Relaxed structures: SrZr0.25Hf0.75O3/PbHf0.25Ti0.75O3 on PbHf0.25Ti0.75O3(001)

Each layer is strained to the substrate's lattice, and an alloy is one ordered cell. In a superlattice, the layers' middles were held while the interfaces relaxed.

Bulk SrZr0.25Hf0.75O3, strained in its (001) plane, started from a⁻a⁻c⁺ tilts (SrZr0.25Hf0.75O3), relaxed in r2SCAN:
{"group": "P-1", "cell": {"a": 5.627, "b": 5.627, "c": 8.361, "alpha": 90.0, "beta": 90.0, "gamma": 90.0}, "sites": [["Hf", "1b", 0, 0, 0.5], ["Hf", "1e", 0.5, 0.5, 0], ["Hf", "1h", 0.5, 0.5, 0.5], ["O", "2i", 0.0538, 0.0124, 0.7487], ["O", "2i", 0.1966, 0.3051, 0.0282], ["O", "2i", 0.1989, 0.3012, 0.4718], ["O", "2i", 0.3012, 0.8011, 0.472], ["O", "2i", 0.3053, 0.8036, 0.0279], ["O", "2i", 0.4468, 0.5119, 0.7499], ["Sr", "2i", 0.0021, 0.5249, 0.2508], ["Sr", "2i", 0.4977, 0.0251, 0.2508], ["Zr", "1a", 0, 0, 0]]}

Bulk SrZr0.25Hf0.75O3, strained in its (001) plane, started from a⁻a⁻c⁻ tilts (SrZr0.25Hf0.75O3), relaxed in r2SCAN:
{"group": "P-1", "cell": {"a": 5.627, "b": 5.627, "c": 8.408, "alpha": 90.0, "beta": 90.0, "gamma": 90.0}, "sites": [["Hf", "1b", 0, 0, 0.5], ["Hf", "1e", 0.5, 0.5, 0], ["Hf", "1h", 0.5, 0.5, 0.5], ["O", "2i", 0.0001, 0, 0.2512], ["O", "2i", 0.187, 0.6852, 0], ["O", "2i", 0.1887, 0.3114, 0.5], ["O", "2i", 0.3114, 0.8113, 0.5], ["O", "2i", 0.3148, 0.187, 0], ["O", "2i", 0.4999, 0.5, 0.2501], ["Sr", "2i", 0, 0.5, 0.2507], ["Sr", "2i", 0.5, 0, 0.2507], ["Zr", "1a", 0, 0, 0]]}

Bulk PbHf0.25Ti0.75O3, strained in its (001) plane, started from a⁻a⁻c⁻ tilts (PbHf0.25Ti0.75O3), relaxed in r2SCAN:
{"group": "P-1", "cell": {"a": 5.627, "b": 5.627, "c": 7.982, "alpha": 90.04, "beta": 90.16, "gamma": 90.0}, "sites": [["Hf", "1a", 0, 0, 0], ["O", "2i", 0.0142, 0.9771, 0.7418], ["O", "2i", 0.2217, 0.7067, 0.0166], ["O", "2i", 0.2425, 0.258, 0.5042], ["O", "2i", 0.2573, 0.7569, 0.4834], ["O", "2i", 0.2941, 0.2208, 0.9952], ["O", "2i", 0.4854, 0.5227, 0.7476], ["Pb", "2i", 0.0044, 0.501, 0.7414], ["Pb", "2i", 0.4988, 0.9959, 0.7436], ["Ti", "1b", 0, 0, 0.5], ["Ti", "1e", 0.5, 0.5, 0], ["Ti", "1h", 0.5, 0.5, 0.5]]}

A superlattice of the two layers (13 Hf, 72 O, 11 Pb, 13 Sr, 8 Ti and 3 Zr atoms), relaxed in r2SCAN:
120
Lattice="5.627 0 0 0 5.627 0 0.0081 -0.0633 49.2757" pbc="T T T"
O 0.094 5.492 2.043
Pb 2.823 0.176 2.069
O 2.715 2.683 2.053
Pb 5.617 2.981 2.067
O 4.22 1.307 3.924
O 4.217 4.115 3.923
Ti 0.005 0.108 3.983
Ti 2.805 2.925 4.016
O 1.419 1.296 4.08
O 1.393 4.107 4.08
Pb 5.59 2.952 5.944
O 5.485 5.498 5.92
Pb 2.833 0.171 5.951
O 2.956 2.691 5.982
O 1.249 1.628 7.888
O 1.655 4.357 7.878
Ti 2.816 2.79 7.982
Hf 0.003 5.603 7.982
O 3.978 1.222 8.085
O 4.384 3.952 8.075
Pb 0.021 2.783 10.037
O 2.673 2.803 9.996
O 0.153 5.583 10.043
Pb 2.812 5.582 10.037
O 4.262 1.411 11.867
O 4.185 4.222 11.884
Ti 2.818 2.778 11.972
Ti 0.004 5.591 11.972
O 1.45 1.334 12.061
O 1.374 4.145 12.077
O 2.963 2.753 13.948
Pb 5.614 2.772 13.908
Pb 2.824 5.601 13.907
O 5.482 5.6 13.902
O 1.313 1.573 15.87
Ti 2.789 2.75 15.936
O 1.684 4.339 15.883
O 4.414 3.931 16.002
Hf 5.61 5.575 15.978
O 4.041 1.243 16.057
O 2.869 2.826 17.99
Pb 5.35 2.759 18.013
O 0.184 5.536 18.038
Pb 2.653 5.46 18.032
O 4.302 1.344 19.945
O 1.515 1.311 20.03
Ti 2.672 2.735 19.967
O 1.5 4.16 20.037
O 4.293 4.176 19.963
Ti 5.531 5.576 19.996
O 2.974 2.742 21.936
Pb 5.467 2.794 21.925
O 5.623 5.549 21.932
Sr 2.773 5.571 21.886
O 1.784 4.513 24.021
O 3.861 0.983 24.062
O 1.075 1.688 24.093
Hf 2.805 2.749 24.051
O 4.582 3.787 24.094
Zr 5.628 5.565 24.054
O 2.815 2.766 26.15
Sr 2.813 5.558 26.149
Sr 5.63 2.746 26.171
O 0.015 5.545 26.161
O 1.755 0.999 28.248
O 4.567 1.683 28.25
Hf 2.818 2.749 28.254
O 1.066 3.808 28.267
O 3.88 4.499 28.256
Hf 0.005 5.559 28.255
O 0.007 5.567 30.347
Sr 2.819 5.563 30.35
O 2.823 2.744 30.356
Sr 5.631 2.745 30.353
O 3.864 0.988 32.46
O 1.06 1.707 32.46
Hf 2.821 2.749 32.459
O 4.583 3.791 32.459
O 1.779 4.51 32.459
Zr 0.008 5.562 32.459
Sr 0.008 2.749 34.567
O 2.822 2.749 34.562
O 0.008 5.562 34.571
Sr 2.821 5.562 34.567
O 1.76 0.998 36.663
O 4.573 1.688 36.663
Hf 2.821 2.749 36.663
O 1.07 3.81 36.664
O 3.883 4.501 36.664
Hf 0.008 5.563 36.663
Sr 0.008 2.749 38.76
O 2.821 2.749 38.765
O 0.008 5.563 38.756
Sr 2.821 5.563 38.76
O 1.058 1.711 40.845
O 1.781 4.515 40.843
O 3.868 0.995 40.872
Hf 2.819 2.754 40.858
O 4.578 3.798 40.87
Zr 0.01 5.567 40.858
Sr 2.806 -0.047 42.955
O 2.771 2.746 42.951
Sr 0.023 2.767 42.955
O 0.059 5.553 42.961
Hf 5.628 -0.055 45.045
O 4.575 1.696 44.988
Hf 2.828 2.758 45.042
O 3.88 4.509 44.992
O 1.746 1.017 45.089
O 1.083 3.831 45.093
Sr 2.833 -0.047 47.122
O 2.933 2.734 47.131
Sr 5.622 2.764 47.123
O 5.52 5.556 47.131
O 1.103 1.644 49.095
O 1.724 4.457 49.088
Hf 0.011 -0.053 49.207
Hf 2.817 2.762 49.216
O 3.882 0.987 49.256
O 4.573 3.8 49.251
